Relaxed point defects in Bi4ZnO9 (P2/c)

Each is one defect in a periodic cell, named by the atoms that it adds and removes. Nearby atoms may have rearranged, and its site needn't be the most stable one. Unless it was free, the lattice is the bulk crystal's, which may come from another functional.

One interstitial O atom (Bi16O37Zn4, charge -2), loosely relaxed in r2SCAN:
57
Lattice="8.0831 -5.6894 0.1033 -8.0831 -5.6894 -0.1033 -1.1333 -5.6894 -8.7783" pbc="T T T"
O 1.399 -14.488 -8.697
Bi -7.978 -10.35 -8.31
O -3.751 -11.284 -8.115
Bi 0.175 -10.194 -8.121
O 4.453 -11.356 -7.945
O -0.896 -6.56 -7.824
O -0.98 -12.095 -7.74
Bi -5.251 -13.139 -7.49
Bi 2.875 -12.916 -7.464
O -1.15 -14.896 -7.004
O -1.351 -9.187 -7.022
O -6.911 -11.194 -6.677
Zn -2.952 -10.213 -6.656
O 1.159 -11.359 -6.564
O 1.176 -8.825 -6.586
Zn 5.287 -10.214 -6.48
O -4.597 -9.203 -6.237
O 3.693 -9.178 -6.106
Bi -0.551 -12.925 -5.688
Bi -0.485 -7.458 -5.748
O -4.771 -6.403 -5.507
O 3.238 -6.553 -5.324
O -2.119 -11.359 -5.188
O -1.99 -5.595 -5.129
Bi -5.854 -10.343 -5.039
Bi 2.159 -10.196 -5.022
O -7.148 -8.793 -4.543
O -2.107 -8.262 -4.311
O 5.99 -8.274 -4.23
O 1.084 -8.684 -3.982
Bi -3.371 -6.637 -3.94
Bi 4.685 -6.74 -3.761
O 0.831 -11.372 -3.742
O 0.957 -5.67 -3.561
O -4.426 -10.541 -3.489
O 3.587 -10.496 -3.397
Bi -0.58 -4.083 -3.064
Bi -0.573 -9.67 -2.981
O -4.668 -7.786 -2.786
O 3.441 -7.785 -2.459
Zn -6.363 -6.862 -2.36
O -2.307 -5.869 -2.234
Zn 1.744 -6.848 -2.109
O 5.769 -5.918 -2.126
O 0.008 -2.09 -1.914
O 0.06 -7.788 -1.686
Bi -4.04 -4.084 -1.406
Bi 4.036 -3.97 -1.385
O -0.204 -10.532 -0.968
O -0.112 -4.813 -0.973
O -5.58 -5.666 -0.92
O 2.651 -5.693 -0.597
Bi 6.862 -6.737 -0.494
Bi -1.239 -6.638 -0.533
O 2.348 -3.001 -0.429
O -2.508 -8.26 -0.167
O -2.529 -2.579 -0.13

One interstitial O atom (Bi16O37Zn4, charge -4), loosely relaxed in r2SCAN:
57
Lattice="8.0831 -5.6894 0.1033 -8.0831 -5.6894 -0.1033 -1.1333 -5.6894 -8.7783" pbc="T T T"
O 1.413 -14.512 -8.545
Bi -0.046 -15.957 -8.282
Bi 0.266 -10.134 -8.152
O -3.633 -11.182 -8.148
Bi -5.438 -12.755 -7.856
O 4.455 -11.355 -7.871
O -0.885 -6.539 -7.854
O -0.928 -12.005 -7.664
Bi 2.968 -12.998 -7.37
O -1.298 -14.813 -7.117
O -1.221 -9.165 -6.985
O 1.421 -8.71 -6.79
O -7.04 -10.993 -6.692
O 1.288 -11.258 -6.582
Zn -2.798 -10.277 -6.578
Zn 5.272 -10.211 -6.406
O -4.458 -9.198 -6.211
O -4.833 -12.109 -5.798
Bi -0.35 -12.969 -5.689
Bi -0.342 -7.471 -5.726
O 3.868 -9.121 -5.637
O -4.68 -6.44 -5.47
O -1.795 -11.337 -5.108
Bi -5.775 -10.374 -5.063
O -1.913 -5.617 -5.103
Bi 2.257 -10.226 -4.98
O -6.949 -8.818 -4.37
O -2.025 -8.298 -4.382
O 6.387 -8.38 -4.272
O 0.795 -8.932 -4.221
Bi 4.566 -7.145 -3.934
Bi -3.266 -6.672 -3.904
O 0.882 -11.562 -3.805
O 1.01 -5.817 -3.66
O -4.396 -10.634 -3.521
O 3.577 -10.645 -3.293
Bi -0.847 -10.161 -3.329
Bi -0.497 -4.128 -3.079
O -4.541 -7.823 -2.769
O 3.173 -8.074 -2.417
Zn -6.312 -7.031 -2.341
O -2.213 -5.917 -2.218
O 5.681 -6.116 -2.106
Zn 1.731 -6.828 -2.015
O -0.004 -2.115 -1.888
O 0.121 -7.82 -1.549
Bi 4.103 -4.088 -1.45
Bi -4.105 -4.037 -1.384
O -0.303 -10.533 -1.074
O -0.007 -4.84 -0.963
O -5.659 -5.641 -0.933
O 2.348 -3.031 -0.651
O 2.719 -5.703 -0.606
Bi -1.161 -6.666 -0.478
Bi 6.845 -6.733 -0.493
O -2.488 -2.594 -0.058
O -2.609 -8.154 -0.049

One interstitial O atom (Bi16O37Zn4, charge +1, atomic moments summing to 0.9 μB), loosely relaxed in r2SCAN:
57
Lattice="8.0831 -5.6894 0.1033 -8.0831 -5.6894 -0.1033 -1.1333 -5.6894 -8.7783" pbc="T T T"
O 1.413 -14.486 -8.735
O 1.333 -8.745 -8.734
O -3.699 -8.119 -8.668
Bi -7.999 -10.334 -8.309
Bi 0.01 -10.292 -8.245
O 3.487 -11.028 -8.149
O -3.708 -11.388 -8.002
O 4.808 -11.03 -7.856
O -0.949 -12.189 -7.78
O -0.89 -6.545 -7.802
Bi -5.239 -12.98 -7.511
Bi 2.715 -13.18 -7.347
O -1.076 -14.827 -6.969
O -1.231 -9.196 -6.978
O -6.902 -11.14 -6.677
O 1.083 -11.083 -6.555
Zn -2.888 -10.185 -6.573
O -4.606 -9.241 -6.241
Zn 5.373 -9.81 -6.019
O 3.534 -9.14 -6.045
Bi -0.507 -12.873 -5.67
Bi -0.535 -7.313 -5.691
O -4.757 -6.468 -5.498
O 3.239 -6.518 -5.303
O -2.057 -11.32 -5.088
Bi -5.866 -10.358 -4.988
O -1.973 -5.608 -5.029
Bi 2.224 -10.316 -4.938
O -7.174 -8.824 -4.525
O 5.914 -8.306 -4.453
O 0.913 -8.789 -4.368
O -2.117 -8.274 -4.444
Bi -3.41 -6.747 -3.887
Bi 4.667 -6.756 -3.758
O 0.882 -11.42 -3.681
O 0.862 -5.746 -3.619
O -4.399 -10.542 -3.473
O 3.634 -10.558 -3.352
Bi -0.634 -9.777 -3.092
Bi -0.632 -4.161 -3.124
O -4.717 -7.855 -2.699
O 3.406 -7.864 -2.518
Zn -6.356 -6.834 -2.298
Zn 1.687 -6.935 -2.171
O -2.365 -5.964 -2.208
O 5.783 -5.98 -2.089
O 0.001 -7.868 -1.782
O 0.087 -2.209 -1.848
Bi -4.006 -4.119 -1.404
Bi 3.947 -4.031 -1.286
O -0.118 -10.595 -1.05
O -0.362 -4.815 -0.961
O -5.492 -5.69 -0.832
O 2.395 -5.622 -0.832
Bi -1.261 -6.752 -0.549
Bi 6.953 -6.798 -0.508
O -2.63 -8.267 -0.137

One interstitial O atom (Bi16O37Zn4, charge -1, atomic moments summing to 0.9 μB), loosely relaxed in r2SCAN:
57
Lattice="8.0831 -5.6894 0.1033 -8.0831 -5.6894 -0.1033 -1.1333 -5.6894 -8.7783" pbc="T T T"
O 1.414 -14.481 -8.678
Bi -7.977 -10.341 -8.303
Bi 0.151 -10.193 -8.168
O -3.766 -11.307 -8.093
O 4.439 -11.354 -7.945
O -0.904 -6.555 -7.811
O -0.977 -12.094 -7.744
Bi -5.239 -13.137 -7.477
Bi 2.869 -12.914 -7.456
O -1.147 -14.891 -6.989
O -1.346 -9.187 -7.027
O -6.912 -11.214 -6.678
O 1.162 -11.285 -6.566
Zn -2.951 -10.212 -6.649
O 1.175 -8.821 -6.585
Zn 5.286 -10.214 -6.487
O -4.602 -9.199 -6.254
O 3.687 -9.18 -6.108
Bi -0.5 -7.454 -5.762
Bi -0.543 -12.922 -5.695
O -4.772 -6.403 -5.504
O 3.241 -6.551 -5.335
O -2.107 -11.356 -5.193
O -1.978 -5.615 -5.148
Bi -5.858 -10.336 -5.048
Bi 2.186 -10.195 -4.975
O -7.166 -8.788 -4.565
O -2.091 -8.264 -4.341
O 6.006 -8.268 -4.269
O 1.064 -8.678 -3.995
Bi -3.371 -6.647 -3.938
Bi 4.689 -6.742 -3.769
O 0.841 -11.37 -3.73
O 0.956 -5.663 -3.566
O -4.419 -10.542 -3.507
O 3.617 -10.495 -3.388
Bi -0.585 -4.078 -3.076
Bi -0.579 -9.686 -2.975
O -4.665 -7.794 -2.782
O 3.44 -7.792 -2.472
Zn -6.358 -6.865 -2.346
O -2.309 -5.882 -2.232
Zn 1.739 -6.852 -2.115
O 5.771 -5.93 -2.129
O 0.013 -2.099 -1.898
O 0.053 -7.797 -1.69
Bi -4.035 -4.077 -1.395
Bi 4.044 -3.989 -1.394
O -0.208 -10.534 -0.954
O -0.14 -4.813 -0.982
O -5.575 -5.661 -0.908
O 2.641 -5.689 -0.613
Bi 6.858 -6.738 -0.489
Bi -1.241 -6.648 -0.533
O 2.379 -2.992 -0.407
O -2.526 -8.262 -0.126
O -2.545 -2.573 -0.095

One interstitial O atom (Bi16O37Zn4, charge -5, atomic moments summing to 0.9 μB), loosely relaxed in r2SCAN:
57
Lattice="8.0831 -5.6894 0.1033 -8.0831 -5.6894 -0.1033 -1.1333 -5.6894 -8.7783" pbc="T T T"
O -3.604 -8.29 -8.793
O 1.424 -14.51 -8.559
Bi -0.043 -15.944 -8.297
Bi 0.264 -10.156 -8.159
O -3.613 -11.197 -8.141
Bi -5.436 -12.774 -7.859
O 4.46 -11.341 -7.868
O -0.891 -6.52 -7.855
O -0.916 -12.018 -7.652
Bi 2.974 -12.97 -7.35
O -1.275 -14.811 -7.119
O -1.217 -9.166 -7.005
O 1.399 -8.643 -6.757
O -7.038 -10.991 -6.706
O 1.312 -11.229 -6.642
Zn -2.804 -10.258 -6.589
Zn 5.295 -10.204 -6.398
O -4.48 -9.208 -6.225
O -4.845 -12.1 -5.801
O 3.992 -8.974 -5.696
Bi -0.365 -7.466 -5.713
Bi -0.288 -12.899 -5.624
O -4.659 -6.443 -5.471
O -1.819 -11.327 -5.124
Bi -5.784 -10.376 -5.071
O -1.906 -5.573 -5.053
Bi 2.278 -10.086 -4.994
O -2.099 -8.308 -4.447
O -6.954 -8.833 -4.349
O 0.629 -8.879 -4.192
O 6.455 -8.325 -4.223
Bi 4.573 -7.185 -3.988
Bi -3.28 -6.679 -3.899
O 0.753 -11.589 -3.786
O 1.005 -5.831 -3.666
O -4.401 -10.643 -3.536
O -4.42 -4.963 -3.375
Bi -0.904 -10.153 -3.315
Bi -0.514 -4.161 -3.079
O -4.574 -7.828 -2.757
O 3.139 -8.141 -2.481
Zn -6.347 -7.001 -2.391
O -2.172 -5.981 -2.204
O 5.645 -6.184 -2.078
Zn 1.736 -6.861 -2.038
O 0.025 -2.173 -1.82
O 0.144 -7.852 -1.515
Bi 4.108 -4.12 -1.465
Bi -4.093 -4.046 -1.382
O -0.308 -10.544 -1.085
O -5.665 -5.638 -0.957
O 0.006 -4.871 -0.969
O 2.723 -5.72 -0.655
O 2.391 -3.054 -0.595
Bi -1.144 -6.699 -0.453
Bi 6.849 -6.749 -0.488
O -2.608 -8.177 -0.061

Bi in place of one Zn atom (Bi17O36Zn3, charge +1), loosely relaxed in r2SCAN:
56
Lattice="8.0831 -5.6894 0.1033 -8.0831 -5.6894 -0.1033 -1.1333 -5.6894 -8.7783" pbc="T T T"
O -3.664 -8.293 -8.716
O -3.507 -14.02 -8.442
Bi -7.909 -10.323 -8.385
O 4.148 -11.321 -8.265
Bi 0.08 -10.293 -8.238
O -3.707 -11.289 -8.112
O -0.948 -12.113 -7.706
Bi -5.277 -12.852 -7.57
O -1.222 -6.271 -7.601
Bi 2.82 -13.002 -7.454
O -0.845 -14.727 -7.043
O -1.179 -9.154 -7.032
O -6.874 -11.087 -6.699
Zn -2.871 -10.123 -6.609
O 1.133 -11.086 -6.523
Bi 5.213 -10 -6.507
O -4.563 -9.153 -6.188
O 3.189 -9.037 -6.073
Bi -0.465 -12.852 -5.652
Bi -0.479 -7.314 -5.663
O 3.564 -11.96 -5.517
O 3.289 -6.423 -5.412
O -2.036 -11.291 -5.109
Bi -5.823 -10.292 -4.983
O -1.808 -5.631 -4.853
Bi 2.166 -10.322 -4.836
O 5.847 -8.332 -4.678
O -2.077 -8.294 -4.503
O -7.17 -8.813 -4.421
O 0.888 -8.801 -4.21
Bi -3.375 -6.786 -3.874
Bi 4.674 -6.783 -3.852
O 0.859 -11.472 -3.622
O 0.908 -5.765 -3.639
O -4.431 -10.629 -3.416
O 3.657 -10.592 -3.347
Bi -0.684 -9.816 -3.054
Bi -0.621 -4.248 -3.125
O -4.703 -7.911 -2.771
O 3.448 -7.897 -2.597
Zn -6.347 -6.969 -2.273
Zn 1.736 -6.972 -2.169
O 5.839 -6.096 -2.203
O -2.364 -6.095 -2.137
O 0.024 -7.897 -1.743
O 0.094 -2.222 -1.671
Bi -3.923 -4.125 -1.391
Bi 4.096 -4.247 -1.216
O -0.183 -10.591 -0.992
O -0.18 -4.937 -1.027
O -5.466 -5.783 -0.821
O 2.566 -5.764 -0.702
Bi -1.2 -6.782 -0.487
Bi 6.849 -6.785 -0.465
O 2.586 -8.802 -0.132
O 2.561 -3.125 -0.024

Bi in place of one Zn atom (Bi17O36Zn3, charge +3), loosely relaxed in r2SCAN:
56
Lattice="8.0831 -5.6894 0.1033 -8.0831 -5.6894 -0.1033 -1.1333 -5.6894 -8.7783" pbc="T T T"
O -3.619 -8.242 -8.715
Bi -7.87 -10.39 -8.43
O -3.412 -14.018 -8.252
O -3.715 -11.288 -8.16
Bi 0.11 -10.289 -8.228
O 4.446 -11.282 -7.897
O -0.9 -6.497 -7.797
O -0.932 -12.127 -7.719
Bi -5.29 -12.788 -7.574
Bi 2.87 -13.04 -7.389
O -0.936 -14.857 -7.06
O -1.165 -9.195 -6.969
O -6.855 -11.11 -6.711
Zn -2.871 -10.137 -6.61
O 1.111 -11.111 -6.509
Bi 5.213 -9.805 -6.509
O -4.576 -9.194 -6.251
O 3.277 -9.169 -6.06
Bi -0.53 -7.348 -5.729
Bi -0.453 -12.787 -5.648
O -4.843 -6.498 -5.423
O 3.272 -6.438 -5.4
O -2.107 -5.594 -5.224
O -2.027 -11.289 -5.061
Bi -5.851 -10.289 -4.993
O 5.752 -8.331 -4.867
Bi 2.128 -10.39 -4.792
O -2.122 -8.243 -4.504
O -7.148 -8.765 -4.442
O 0.869 -8.816 -4.292
Bi -3.438 -6.781 -3.87
Bi 4.649 -6.769 -3.833
O 0.781 -11.48 -3.589
O 0.899 -5.699 -3.6
O -4.419 -10.59 -3.443
O 3.651 -10.581 -3.334
Bi -0.711 -9.793 -3.052
Bi -0.553 -4.127 -3.044
O -4.689 -7.941 -2.676
O 3.432 -7.901 -2.597
Zn -6.347 -6.98 -2.273
Zn 1.738 -6.94 -2.169
O -2.327 -6.081 -2.199
O 5.802 -6.082 -2.141
O 0.079 -2.254 -1.766
O 0.043 -7.9 -1.742
Bi -3.897 -4.105 -1.391
Bi 4.027 -4.126 -1.293
O -0.176 -10.581 -1.006
O -0.19 -4.901 -0.999
O -5.39 -5.79 -0.855
O 2.578 -5.701 -0.736
Bi -1.175 -6.768 -0.508
Bi 6.913 -6.78 -0.469
O 2.605 -8.816 -0.048
O 2.538 -3.075 -0.002

Bi in place of one Zn atom (Bi17O36Zn3, charge -1), loosely relaxed in r2SCAN:
56
Lattice="8.0831 -5.6894 0.1033 -8.0831 -5.6894 -0.1033 -1.1333 -5.6894 -8.7783" pbc="T T T"
O -3.987 -8.365 -8.755
O 1.52 -8.86 -8.739
O -3.521 -14.037 -8.485
Bi -7.932 -10.3 -8.383
Bi 0.053 -10.247 -8.292
O 3.968 -11.313 -8.21
O -3.682 -11.305 -8.063
O -0.922 -12.097 -7.768
Bi -5.274 -12.836 -7.571
Bi 2.698 -13.002 -7.45
O -1.191 -6.081 -7.415
O -1.236 -9.024 -7.199
O -0.889 -14.671 -7.066
O -6.748 -10.998 -6.748
Zn -2.843 -10.064 -6.626
Bi 5.19 -10.074 -6.58
O 1.029 -10.971 -6.499
O -4.484 -9.088 -6.128
O 3.197 -9.012 -6.071
Bi -0.484 -12.84 -5.706
O 3.569 -11.929 -5.566
Bi -0.436 -7.169 -5.582
O 3.287 -6.431 -5.391
O -2.044 -11.256 -5.178
Bi -5.746 -10.255 -4.977
Bi 2.16 -10.288 -4.846
O -1.839 -5.613 -4.825
O -7.181 -8.809 -4.654
O 5.894 -8.296 -4.616
O -2.019 -8.252 -4.52
O 0.936 -8.78 -4.106
Bi -3.389 -6.795 -3.9
Bi 4.716 -6.75 -3.847
O 0.942 -5.704 -3.654
O 0.852 -11.465 -3.642
O -4.388 -10.619 -3.397
O 3.621 -10.609 -3.368
Bi -0.535 -4.068 -3.122
Bi -0.666 -9.832 -2.994
O -4.752 -7.95 -2.939
O 3.45 -7.891 -2.639
Zn -6.297 -6.945 -2.321
Zn 1.729 -7.004 -2.224
O 5.858 -6.148 -2.202
O -2.501 -6.162 -2.082
O 0.315 -2.46 -1.875
O -0.017 -7.849 -1.79
Bi -3.961 -4.081 -1.406
Bi 4.192 -4.369 -1.105
O -0.15 -10.588 -0.987
O -0.26 -4.919 -1.035
O -5.482 -5.822 -0.783
O 2.525 -5.779 -0.725
Bi -1.237 -6.774 -0.509
Bi -1.121 -1.348 -0.531
O 2.467 -8.781 -0.265

Bi in place of one Zn atom (Bi17O36Zn3, charge +2, atomic moments summing to 0.9 μB), loosely relaxed in r2SCAN:
56
Lattice="8.0831 -5.6894 0.1033 -8.0831 -5.6894 -0.1033 -1.1333 -5.6894 -8.7783" pbc="T T T"
O -3.667 -8.263 -8.729
O -3.481 -14.021 -8.399
Bi -7.905 -10.357 -8.402
O 4.235 -11.28 -8.151
Bi 0.091 -10.296 -8.235
O -3.713 -11.282 -8.14
O -0.952 -12.114 -7.703
Bi -5.264 -12.826 -7.581
O -1.189 -6.293 -7.626
Bi 2.826 -13.023 -7.423
O -0.929 -14.769 -7.072
O -1.177 -9.162 -7.022
O -6.876 -11.095 -6.705
Zn -2.871 -10.138 -6.61
O 1.134 -11.094 -6.517
Bi 5.213 -9.982 -6.508
O -4.565 -9.162 -6.199
O 3.271 -9.079 -6.046
Bi -0.486 -7.334 -5.694
Bi -0.479 -12.825 -5.642
O 3.53 -11.983 -5.491
O 3.294 -6.424 -5.416
O -2.029 -11.282 -5.081
Bi -5.835 -10.296 -4.987
O -1.894 -5.59 -4.966
Bi 2.163 -10.356 -4.82
O 5.823 -8.332 -4.718
O -2.075 -8.263 -4.49
O -7.162 -8.797 -4.432
O 0.886 -8.815 -4.263
Bi -3.392 -6.782 -3.864
Bi 4.66 -6.785 -3.841
O 0.837 -11.49 -3.624
O 0.892 -5.75 -3.639
O -4.444 -10.628 -3.417
O 3.641 -10.604 -3.325
Bi -0.688 -9.809 -3.064
Bi -0.596 -4.202 -3.094
O -4.695 -7.926 -2.741
O 3.435 -7.906 -2.594
Zn -6.347 -6.983 -2.273
Zn 1.738 -6.951 -2.169
O -2.334 -6.081 -2.167
O 5.807 -6.082 -2.172
O 0.041 -7.905 -1.746
O 0.085 -2.238 -1.701
Bi -3.92 -4.12 -1.379
Bi 4.07 -4.2 -1.247
O -0.167 -10.604 -1.015
O -0.166 -4.939 -1.026
O -5.445 -5.801 -0.82
O 2.583 -5.748 -0.701
Bi -1.186 -6.785 -0.499
Bi 6.866 -6.783 -0.475
O 2.589 -8.816 -0.077
O 2.552 -3.108 -0.012

Bi in place of one O atom (Bi17O35Zn4, charge +1), loosely relaxed in r2SCAN:
56
Lattice="8.0831 -5.6894 0.1033 -8.0831 -5.6894 -0.1033 -1.1333 -5.6894 -8.7783" pbc="T T T"
O -4.065 -14.068 -8.657
Bi 0.107 -10.319 -8.159
Bi -8.068 -10.234 -8.211
O -3.836 -11.436 -8.037
O -0.27 -12.423 -7.915
O -0.925 -6.455 -7.855
O 4.424 -11.377 -7.739
Bi 2.583 -7.327 -7.396
Bi 2.97 -12.836 -7.188
O -1.272 -9.193 -7.012
O -1.423 -14.658 -6.936
Zn -2.955 -10.16 -6.714
O 1.363 -10.955 -6.532
O -7.124 -10.989 -6.412
Zn 5.162 -10.072 -6.354
O -4.627 -9.181 -6.353
O 3.588 -9.085 -5.829
Bi -0.71 -7.314 -5.825
Bi -0.561 -13.078 -5.659
O -2.151 -11.478 -5.45
O -4.887 -6.565 -5.261
O 3.007 -6.502 -5.21
O -2.127 -5.703 -5.177
Bi -5.863 -10.154 -4.952
Bi 2.344 -10.303 -4.757
O 0.855 -8.826 -4.64
O -2.122 -8.31 -4.358
O -7.15 -8.641 -4.327
O 6.042 -8.219 -4.106
Bi 4.681 -6.675 -3.884
Zn 1.555 -7.272 -3.775
Bi -3.352 -6.763 -3.812
O -4.254 -10.405 -3.612
O 0.974 -5.494 -3.464
O 1.054 -11.251 -3.363
O -4.287 -4.914 -3.287
Bi -0.593 -9.843 -3.04
O 3.238 -7.83 -2.847
Bi -0.539 -3.984 -2.842
O -4.689 -7.865 -2.653
O 5.724 -5.954 -2.178
Zn -6.293 -6.901 -2.084
O -2.295 -6.124 -2.073
O 0.471 -8.029 -2.048
O 0.058 -2.096 -1.707
Bi 4.101 -3.949 -1.321
Bi -3.591 -4.681 -1.065
O -0.462 -10.459 -0.924
Bi 2.269 -7.679 -0.934
O -0.27 -4.903 -0.78
O 2.697 -5.632 -0.733
O -5.296 -5.914 -0.588
Bi 6.776 -6.684 -0.461
Bi -1.152 -7.096 -0.329
O 2.407 -3.088 -0.112
O -2.626 -2.511 -0.084

Bi in place of one O atom (Bi17O35Zn4, charge +3), loosely relaxed in r2SCAN:
56
Lattice="8.0831 -5.6894 0.1033 -8.0831 -5.6894 -0.1033 -1.1333 -5.6894 -8.7783" pbc="T T T"
O 1.357 -8.773 -8.733
O -3.665 -8.312 -8.737
O -3.422 -13.973 -8.612
Bi 0.159 -15.853 -8.282
O 4.103 -11.391 -8.317
O -3.719 -11.231 -8.228
Bi 0.089 -10.302 -8.187
Bi -5.391 -12.65 -7.735
Bi 2.673 -13.083 -7.641
O -1.054 -12.412 -7.596
O -1.451 -6.375 -7.584
O -1.221 -9.213 -7.036
Bi -2.345 -14.429 -6.694
O -6.893 -11.28 -6.679
Zn -2.925 -10.133 -6.621
Zn 4.885 -11.35 -6.54
O 1.19 -10.96 -6.473
O -4.655 -9.241 -6.298
O 3.753 -9.409 -6.204
Bi -0.565 -7.335 -5.717
O -4.631 -12.132 -5.574
O -4.689 -6.458 -5.528
Bi -0.141 -12.452 -5.287
O -2.015 -5.668 -5.051
O -1.936 -11.12 -5.041
Bi -5.843 -10.377 -5.037
Bi 2.402 -10.207 -4.837
O -7.314 -8.911 -4.748
O 6.035 -8.12 -4.486
O -2.094 -8.32 -4.411
O 1.088 -8.722 -4.281
Bi -3.435 -6.863 -3.814
Bi 4.742 -6.582 -3.804
O 0.973 -11.402 -3.689
O 0.934 -5.738 -3.593
O -4.467 -10.509 -3.413
O -4.404 -4.951 -3.371
Bi -0.592 -4.162 -3.16
Bi -0.547 -9.679 -2.978
O -4.75 -7.841 -2.574
O 3.588 -7.812 -2.63
O -2.231 -6.091 -2.258
Zn 1.84 -6.983 -2.196
O 5.885 -5.864 -2.179
Zn -6.377 -6.794 -2.105
O 0.044 -2.242 -1.888
O 0.162 -7.92 -1.654
Bi -3.75 -4.105 -1.384
O 0.141 -10.913 -1.192
Bi 4.051 -4.145 -1.18
O -0.159 -4.873 -0.977
Bi 6.849 -6.82 -0.555
Bi -1.152 -6.691 -0.584
O 2.551 -5.769 -0.633
O -5.333 -5.742 -0.624
O 2.732 -8.734 -0.293

Bi in place of one O atom (Bi17O35Zn4, charge +5), relaxed in r2SCAN:
56
Lattice="8.0831 -5.6894 0.1033 -8.0831 -5.6894 -0.1033 -1.1333 -5.6894 -8.7783" pbc="T T T"
Bi -8.113 -10.57 -8.246
Bi 0.059 -10.149 -8.168
O -0.71 -12.311 -7.916
O -3.62 -11.4 -7.872
O -0.837 -6.746 -7.823
O 4.513 -11.572 -7.708
Bi -5.147 -13.023 -7.412
Bi 3.131 -13.133 -7.189
O -6.442 -10.731 -6.985
O -1.098 -14.98 -6.926
O -1.223 -9.206 -6.849
O 1.106 -11.089 -6.557
Zn -2.812 -10.237 -6.484
Zn 5.239 -10.143 -6.432
O 3.543 -9.22 -6.11
O -4.282 -9.075 -5.958
Bi -0.636 -7.338 -5.65
Bi -0.446 -12.885 -5.541
O -4.933 -6.581 -5.312
O -2.133 -5.738 -5.161
O 3.111 -6.58 -5.149
O -1.99 -11.28 -4.957
Bi -5.806 -10.19 -5.009
Bi 2.236 -10.355 -4.939
O 0.89 -8.86 -4.368
O -7.102 -8.671 -4.393
O -2.007 -8.27 -4.206
O 5.998 -8.226 -4.176
O 0.743 -5.632 -3.974
Bi -3.411 -6.777 -3.862
O 0.815 -11.503 -3.754
Bi 4.653 -6.715 -3.677
Zn 1.571 -7.279 -3.501
O -4.463 -10.515 -3.408
O 3.68 -10.549 -3.36
Bi -0.766 -10.033 -3.14
Bi -0.603 -3.993 -3.06
O -4.67 -7.799 -2.578
O 3.194 -7.806 -2.491
Zn -6.412 -6.925 -2.374
O -2.443 -5.895 -2.104
O 5.705 -5.943 -2.024
O 0.199 -7.63 -1.8
O 0.017 -2.163 -1.828
Bi -3.894 -4.362 -1.414
Bi 4.067 -3.931 -1.272
O -5.659 -5.575 -0.95
O -0.323 -10.598 -0.929
O -0.273 -4.766 -0.898
O 2.529 -5.584 -0.659
Bi 1.946 -7.575 -0.595
Bi -1.239 -6.654 -0.504
Bi 6.827 -6.841 -0.437
O -2.497 -8.247 -0.079
O -2.553 -2.703 -0.106
O 2.522 -2.993 0.032

Bi in place of one O atom (Bi17O35Zn4, charge +4, atomic moments summing to 0.9 μB), loosely relaxed in r2SCAN:
56
Lattice="8.0831 -5.6894 0.1033 -8.0831 -5.6894 -0.1033 -1.1333 -5.6894 -8.7783" pbc="T T T"
O 1.412 -8.678 -8.726
Bi -8.078 -10.386 -8.276
Bi 0.066 -10.137 -8.153
O -0.684 -12.328 -7.931
O -3.636 -11.367 -7.927
O -0.839 -6.579 -7.804
O 4.474 -11.528 -7.728
Bi -5.194 -12.968 -7.422
Bi 3.117 -13.123 -7.205
O -1.245 -9.144 -6.9
O -1.198 -14.911 -6.782
O -6.511 -10.862 -6.849
O 1.119 -11.084 -6.572
Zn -2.823 -10.209 -6.513
Zn 5.185 -10.127 -6.407
O 3.498 -9.209 -6.08
O -4.309 -9.076 -5.982
Bi -0.634 -7.276 -5.682
Bi -0.519 -13.021 -5.628
O -4.942 -6.59 -5.32
O -2.161 -5.742 -5.175
O 3.091 -6.602 -5.129
O -2.028 -11.336 -5.046
Bi -5.809 -10.196 -4.983
Bi 2.222 -10.366 -4.918
O 0.861 -8.867 -4.407
O -7.115 -8.676 -4.395
O -2.006 -8.266 -4.245
O 5.989 -8.262 -4.169
Bi -3.415 -6.805 -3.874
O 0.749 -5.623 -3.893
O 0.878 -11.471 -3.667
Bi 4.658 -6.732 -3.701
Zn 1.57 -7.305 -3.567
O 3.704 -10.577 -3.352
O -4.426 -10.513 -3.42
Bi -0.754 -10.054 -3.161
Bi -0.582 -3.975 -3.015
O -4.673 -7.845 -2.602
O 3.188 -7.818 -2.549
Zn -6.378 -6.902 -2.291
O 5.72 -5.982 -2.052
O -2.426 -5.941 -2.107
O 0.202 -7.671 -1.803
O 0.064 -2.181 -1.767
Bi -3.878 -4.418 -1.393
Bi 4.09 -3.928 -1.268
O -0.328 -10.606 -1.001
O -5.519 -5.706 -0.869
O -0.275 -4.785 -0.873
Bi 2.005 -7.547 -0.685
O 2.51 -5.522 -0.712
Bi -1.215 -6.694 -0.5
Bi 6.861 -6.803 -0.419
O -2.514 -2.668 -0.076
O -2.5 -8.247 -0.05
